Relaxed structures: P63/mmc MoSe2(0001) on P-3m1 SnSe2(0001)

4 cells of MoSe2(0001) on 3 of SnSe2(0001), with [2-1-10] along [1-100]; the film is strained by +0.3% and +0.3% in the plane and +0.1% along its normal. The learned potential PET-MAD placed the film on the substrate, for up to three pairs of terminations. DFT then relaxed up to 6 Å on each side of the interface, with the rest of the substrate held and the rest of the film rigid, and the same atoms of each slab alone.

The interface (16 Mo, 56 Se and 12 Sn atoms), relaxed in r2SCAN+rVV10:
84
Lattice="0 6.6416 0 -5.7518 -3.3208 0 0 0 61.44" pbc="T T F"
Se -3.827 -2.209 6.664
Se -5.744 1.112 6.664
Se -1.91 1.112 6.664
Sn -3.827 0.003 8.232
Sn -5.744 3.324 8.232
Sn -1.909 3.324 8.232
Se -5.747 -1.104 9.806
Se -1.912 -1.104 9.806
Se -3.83 2.217 9.806
Se -3.834 -2.214 12.839
Se -1.917 1.107 12.839
Se 0 4.428 12.839
Sn -3.834 0 14.414
Sn 0 0 14.414
Sn -1.917 3.321 14.414
Se -1.917 -1.107 15.99
Se -3.834 2.214 15.99
Se 0 2.214 15.99
Se -3.834 -2.214 19.059
Se -1.917 1.107 19.059
Se 0 4.428 19.059
Sn -3.834 0 20.634
Sn 0 0 20.634
Sn -1.917 3.321 20.634
Se -1.917 -1.107 22.21
Se -3.834 2.214 22.21
Se 0 2.214 22.21
Se -3.846 -2.207 25.228
Se -5.744 1.113 25.228
Se -1.92 1.097 25.226
Sn -3.836 0.001 26.806
Sn -0.004 0.002 26.806
Sn -1.92 3.323 26.783
Se -3.822 2.224 28.37
Se -0.019 2.223 28.372
Se -1.919 5.522 28.376
Se -4.757 -1.495 31.784
Se -1.893 0.182 31.78
Se -4.782 1.826 31.785
Se -1.893 3.49 31.773
Mo -3.81 0.172 33.434
Mo -0.929 1.835 33.431
Mo -3.809 3.485 33.432
Mo -0.942 5.153 33.432
Se -4.764 -1.492 35.085
Se -1.893 0.176 35.084
Se -4.775 1.829 35.085
Se -1.893 3.49 35.084
Se -3.812 0.171 38.286
Se -0.936 1.831 38.286
Se -3.812 3.492 38.286
Se -0.936 5.152 38.286
Mo -4.769 -1.49 39.943
Mo -1.893 0.17 39.943
Mo -4.769 1.831 39.943
Mo -1.893 3.491 39.943
Se -3.812 0.17 41.599
Se -0.936 1.83 41.599
Se -3.812 3.491 41.599
Se -0.936 5.151 41.599
Se -4.772 -1.493 44.86
Se -1.896 0.168 44.86
Se -4.772 1.828 44.86
Se -1.896 3.489 44.86
Mo -3.814 0.168 46.516
Mo -0.938 1.828 46.516
Mo -3.814 3.489 46.516
Mo -0.938 5.149 46.516
Se -4.772 -1.493 48.171
Se -1.896 0.168 48.171
Se -4.772 1.828 48.171
Se -1.896 3.489 48.171
Se -3.814 0.172 51.45
Se -0.938 1.833 51.45
Se -3.814 3.493 51.45
Se -0.938 5.154 51.45
Mo -4.771 -1.488 53.095
Mo -1.895 0.172 53.095
Mo -4.771 1.832 53.095
Mo -1.895 3.493 53.095
Se -3.812 0.172 54.747
Se -0.936 1.832 54.747
Se -3.812 3.493 54.747
Se -0.936 5.153 54.747

The strained slab of P63/mmc MoSe2(0001) alone (16 Mo and 32 Se atoms), relaxed in r2SCAN+rVV10:
48
Lattice="0 6.6416 0 -5.7518 -3.3208 0 0 0 38.4" pbc="T T F"
Se -4.769 -1.484 7.693
Se -1.893 0.177 7.693
Se -4.769 1.837 7.693
Se -1.893 3.498 7.693
Mo -3.81 0.177 9.345
Mo -0.935 1.837 9.345
Mo -3.811 3.498 9.346
Mo -0.935 5.158 9.345
Se -4.769 -1.483 10.999
Se -1.893 0.177 10.999
Se -4.769 1.837 10.999
Se -1.893 3.498 10.999
Se -3.818 0.173 14.267
Se -0.943 1.834 14.267
Se -3.818 3.494 14.267
Se -0.943 5.154 14.267
Mo -4.776 -1.488 15.923
Mo -1.9 0.172 15.923
Mo -4.776 1.833 15.923
Mo -1.9 3.493 15.923
Se -3.818 0.172 17.58
Se -0.943 1.833 17.58
Se -3.818 3.493 17.58
Se -0.943 5.153 17.58
Se -4.779 -1.49 20.841
Se -1.903 0.17 20.841
Se -4.779 1.83 20.841
Se -1.903 3.491 20.841
Mo -3.821 0.17 22.496
Mo -0.945 1.83 22.496
Mo -3.821 3.491 22.496
Mo -0.945 5.151 22.496
Se -4.778 -1.49 24.152
Se -1.903 0.17 24.152
Se -4.778 1.83 24.152
Se -1.903 3.491 24.152
Se -3.821 0.175 27.43
Se -0.945 1.835 27.43
Se -3.821 3.495 27.43
Se -0.945 5.156 27.43
Mo -4.778 -1.486 29.076
Mo -1.902 0.174 29.076
Mo -4.778 1.835 29.076
Mo -1.902 3.495 29.076
Se -3.819 0.174 30.728
Se -0.943 1.835 30.728
Se -3.819 3.495 30.728
Se -0.943 5.155 30.728
